Relaxed structures: Fm-3m CsH(100) on P63mc ZnO(10-10)

5 cells of CsH(100) on 6 of ZnO(10-10), with [001] along [1-210]; the film is strained by +2.4% and −1.1% in the plane and +0.2% along its normal. The learned potential PET-MAD placed the film on the substrate, for up to three pairs of terminations. DFT then relaxed up to 6 Å on each side of the interface, with the rest of the substrate held and the rest of the film rigid, and the same atoms of each slab alone.

The interface (30 Cs, 30 H, 96 O and 96 Zn atoms), relaxed in r2SCAN+rVV10:
252
Lattice="-6.4641 0 0 -3.232 -15.6056 0 0 0 53.76" pbc="T T F"
O -8.083 -12.389 7.322
O -4.851 -12.389 7.322
O -4.851 -7.187 7.322
O -1.619 -7.187 7.322
O -4.851 -1.985 7.322
O -1.619 -1.985 7.322
Zn -8.087 -10.578 7.646
Zn -4.855 -10.578 7.646
Zn -4.855 -5.376 7.646
Zn -1.623 -5.376 7.646
Zn -4.855 -0.174 7.646
Zn -1.623 -0.174 7.646
Zn -6.467 -12.998 8.124
Zn -3.235 -12.998 8.124
Zn -6.467 -7.796 8.124
Zn -3.235 -7.796 8.124
Zn -6.467 -2.594 8.124
Zn -3.235 -2.594 8.124
O -6.471 -14.962 8.25
O -3.239 -14.962 8.25
O -6.471 -9.76 8.25
O -3.239 -9.76 8.25
O -6.471 -4.558 8.25
O -3.239 -4.558 8.25
O -6.465 -12.371 10.08
O -3.233 -12.371 10.08
O -6.465 -7.169 10.08
O -3.233 -7.169 10.08
O -6.465 -1.967 10.08
O -3.233 -1.967 10.08
Zn -6.465 -10.412 10.153
Zn -3.233 -10.412 10.153
Zn -6.466 -5.21 10.153
Zn -3.233 -5.21 10.153
Zn -3.233 -0.008 10.153
Zn -0.001 -0.008 10.153
O -8.081 -14.961 11.029
O -4.849 -14.961 11.029
Zn -8.081 -12.981 10.998
Zn -4.849 -12.981 10.998
O -8.081 -9.759 11.029
O -4.849 -9.759 11.029
Zn -4.849 -7.779 10.998
Zn -1.617 -7.779 10.998
O -4.849 -4.558 11.029
O -1.617 -4.558 11.029
Zn -4.849 -2.577 10.998
Zn -1.617 -2.577 10.998
Zn -8.08 -15.604 12.883
Zn -4.848 -15.604 12.883
O -8.08 -12.377 12.883
O -4.848 -12.377 12.883
Zn -8.08 -10.402 12.883
Zn -4.848 -10.402 12.883
O -4.848 -7.175 12.883
O -1.616 -7.175 12.883
Zn -4.848 -5.2 12.883
Zn -1.616 -5.2 12.883
O -4.848 -1.974 12.883
O -1.616 -1.974 12.883
O -6.464 -14.978 13.816
O -3.232 -14.978 13.816
Zn -6.464 -13.003 13.816
Zn -3.232 -13.003 13.816
O -6.464 -9.776 13.816
O -3.232 -9.776 13.816
Zn -6.464 -7.801 13.816
Zn -3.232 -7.801 13.816
O -6.464 -4.574 13.816
O -3.232 -4.574 13.816
Zn -6.464 -2.599 13.816
Zn -3.232 -2.599 13.816
Zn -6.464 -15.604 15.682
Zn -3.232 -15.604 15.682
O -6.464 -12.377 15.682
O -3.232 -12.377 15.682
Zn -6.464 -10.402 15.682
Zn -3.232 -10.402 15.682
O -6.464 -7.175 15.682
O -3.232 -7.175 15.682
Zn -6.464 -5.2 15.682
Zn -3.232 -5.2 15.682
O -6.464 -1.974 15.682
O -3.232 -1.974 15.682
O -8.08 -14.978 16.615
O -4.848 -14.978 16.615
Zn -8.08 -13.003 16.615
Zn -4.848 -13.003 16.615
O -8.08 -9.776 16.615
O -4.848 -9.776 16.615
Zn -4.848 -7.801 16.615
Zn -1.616 -7.801 16.615
O -4.848 -4.574 16.615
O -1.616 -4.574 16.615
Zn -4.848 -2.599 16.615
Zn -1.616 -2.599 16.615
Zn -8.08 -15.604 18.481
Zn -4.848 -15.604 18.481
O -8.08 -12.377 18.481
O -4.848 -12.377 18.481
Zn -8.08 -10.402 18.481
Zn -4.848 -10.402 18.481
O -4.848 -7.175 18.481
O -1.616 -7.175 18.481
Zn -4.848 -5.2 18.481
Zn -1.616 -5.2 18.481
O -4.848 -1.974 18.481
O -1.616 -1.974 18.481
O -6.464 -14.978 19.414
O -3.232 -14.978 19.414
Zn -6.464 -13.003 19.414
Zn -3.232 -13.003 19.414
O -6.464 -9.776 19.414
O -3.232 -9.776 19.414
Zn -6.464 -7.801 19.414
Zn -3.232 -7.801 19.414
O -6.464 -4.574 19.414
O -3.232 -4.574 19.414
Zn -6.464 -2.599 19.414
Zn -3.232 -2.599 19.414
Zn -6.464 -15.604 21.28
Zn -3.232 -15.604 21.28
O -6.464 -12.377 21.28
O -3.232 -12.377 21.28
Zn -6.464 -10.402 21.28
Zn -3.232 -10.402 21.28
O -6.464 -7.175 21.28
O -3.232 -7.175 21.28
Zn -6.464 -5.2 21.28
Zn -3.232 -5.2 21.28
O -6.464 -1.974 21.28
O -3.232 -1.974 21.28
O -8.08 -14.978 22.213
O -4.848 -14.978 22.213
Zn -8.08 -13.003 22.213
Zn -4.848 -13.003 22.213
O -8.08 -9.776 22.213
O -4.848 -9.776 22.213
Zn -4.848 -7.801 22.213
Zn -1.616 -7.801 22.213
O -4.848 -4.574 22.213
O -1.616 -4.574 22.213
Zn -4.848 -2.599 22.213
Zn -1.616 -2.599 22.213
O -8.074 -12.348 24.049
Zn -4.853 -15.57 24.093
O -4.87 -12.392 24.102
Zn -8.054 -10.374 24.094
Zn -4.869 -10.405 24.088
O -4.881 -7.185 24.092
O -1.603 -7.149 24.052
Zn -4.867 -5.202 24.089
Zn -1.593 -5.173 24.093
O -4.868 -1.981 24.086
O -1.607 -1.942 24.053
Zn -4.839 -0.007 24.09
Zn -3.194 -13.014 24.939
Zn -3.206 -7.811 24.916
Zn -3.202 -2.604 24.938
O -6.467 -14.97 25.024
O -3.224 -14.979 25.008
Zn -6.525 -13.004 25.012
O -3.236 -9.774 24.965
Zn -6.52 -7.815 25.015
O -6.456 -4.573 25.048
O -3.236 -4.568 24.966
Zn -6.51 -2.606 25.001
O -6.455 -9.784 25.058
O -3.166 -12.381 26.825
O -3.202 -7.167 26.788
O -3.22 -1.973 26.809
Zn -9.668 -15.593 26.914
O -6.567 -12.405 26.932
Zn -3.182 -10.4 26.86
O -6.531 -7.179 26.925
Zn -3.178 -5.197 26.863
O -6.493 -1.979 26.906
Zn -3.225 0 26.946
Zn -6.48 -10.413 27.024
Zn -6.493 -5.187 27.002
Zn -4.845 -13.127 27.226
Zn -4.842 -8.006 27.209
Zn -4.835 -2.863 27.254
O -8.064 -15.073 27.842
O -4.822 -14.922 27.783
O -4.796 -9.783 27.779
O -8.097 -9.743 27.765
O -4.799 -4.64 27.802
O -1.637 -4.496 27.756
Zn -1.7 -7.823 27.927
Zn -1.663 -2.567 27.93
Zn -8.165 -13.133 27.979
H -1.877 -1.958 29.428
H -1.937 -7.391 29.484
H -8.369 -12.845 29.561
Cs -5.471 -1.301 30.104
Cs -5.608 -13.699 30.393
Cs -2.681 -10.263 30.367
Cs -5.567 -7.439 30.356
Cs -2.692 -4.688 30.399
H -5.855 -10.704 31.019
H -5.988 -4.426 31.037
H -5.327 -1.008 33.487
H -5.362 -13.827 33.643
H -5.347 -7.423 33.636
Cs -8.603 -13.503 33.734
Cs -2.105 -1.32 33.718
Cs -5.482 -10.547 33.838
H -2.304 -10.462 33.837
Cs -2.127 -7.399 33.782
Cs -5.494 -4.267 33.824
H -2.338 -4.345 33.853
H -8.636 -13.666 36.892
Cs -5.404 -13.666 36.892
Cs -8.636 -10.545 36.892
H -5.404 -10.545 36.892
Cs -5.404 -7.424 36.892
H -2.172 -7.424 36.892
H -5.404 -4.303 36.892
Cs -2.172 -4.303 36.892
Cs -5.404 -1.182 36.892
H -2.172 -1.182 36.892
Cs -8.636 -13.666 40.054
H -5.404 -13.666 40.054
H -8.636 -10.545 40.054
Cs -5.404 -10.545 40.054
H -5.404 -7.424 40.054
Cs -2.172 -7.424 40.054
Cs -5.404 -4.303 40.054
H -2.172 -4.303 40.054
H -5.404 -1.182 40.054
Cs -2.172 -1.182 40.054
H -8.644 -13.668 43.239
Cs -5.392 -13.657 43.224
Cs -8.624 -10.536 43.224
H -5.412 -10.547 43.239
Cs -5.392 -7.415 43.224
H -2.18 -7.426 43.239
H -5.412 -4.305 43.239
Cs -2.16 -4.294 43.224
Cs -5.392 -1.173 43.224
H -2.18 -1.183 43.239
H -5.408 -13.673 46.315
H -8.64 -10.552 46.315
H -5.408 -7.431 46.315
H -2.176 -4.31 46.315
H -5.408 -1.189 46.315
Cs -8.636 -13.668 46.384
Cs -5.403 -10.547 46.384
Cs -2.171 -7.426 46.384
Cs -5.403 -4.305 46.384
Cs -2.171 -1.183 46.384

The strained slab of Fm-3m CsH(100) alone (30 Cs and 30 H atoms), relaxed in r2SCAN+rVV10:
60
Lattice="-6.4641 0 0 -3.232 -15.6056 0 0 0 30.24" pbc="T T F"
Cs -5.423 -13.685 7.221
Cs -8.641 -10.56 7.186
Cs -5.417 -7.437 7.207
Cs -2.168 -4.319 7.214
Cs -5.39 -1.199 7.203
H -8.675 -13.7 7.309
H -5.427 -10.566 7.293
H -2.202 -7.444 7.313
H -5.411 -4.329 7.313
H -2.169 -1.204 7.307
H -2.193 -10.557 10.333
H -5.431 -7.444 10.348
H -5.388 -1.192 10.344
Cs -8.647 -13.677 10.39
H -5.425 -13.671 10.351
Cs -5.418 -10.559 10.389
Cs -2.184 -7.428 10.405
Cs -5.394 -4.32 10.396
H -2.169 -4.308 10.361
Cs -2.145 -1.179 10.394
H -8.628 -13.681 13.562
Cs -5.396 -13.681 13.562
Cs -8.628 -10.559 13.562
H -5.396 -10.559 13.562
Cs -5.396 -7.438 13.562
H -2.164 -7.438 13.562
H -5.396 -4.317 13.562
Cs -2.164 -4.317 13.562
Cs -5.396 -1.196 13.562
H -2.164 -1.196 13.562
Cs -8.628 -13.681 16.725
H -5.396 -13.681 16.725
H -8.628 -10.559 16.725
Cs -5.396 -10.559 16.725
H -5.396 -7.438 16.725
Cs -2.164 -7.438 16.725
Cs -5.396 -4.317 16.725
H -2.164 -4.317 16.725
H -5.396 -1.196 16.725
Cs -2.164 -1.196 16.725
H -8.637 -13.682 19.909
Cs -5.384 -13.672 19.895
Cs -8.616 -10.551 19.895
H -5.404 -10.561 19.909
Cs -5.384 -7.429 19.895
H -2.172 -7.44 19.909
H -5.404 -4.319 19.909
Cs -2.152 -4.308 19.895
Cs -5.384 -1.187 19.895
H -2.172 -1.198 19.909
H -5.4 -13.688 22.985
H -8.632 -10.566 22.985
H -5.4 -7.445 22.985
H -2.168 -4.324 22.985
H -5.4 -1.203 22.985
Cs -8.628 -13.682 23.054
Cs -5.396 -10.561 23.054
Cs -2.164 -7.44 23.054
Cs -5.396 -4.319 23.054
Cs -2.164 -1.198 23.054
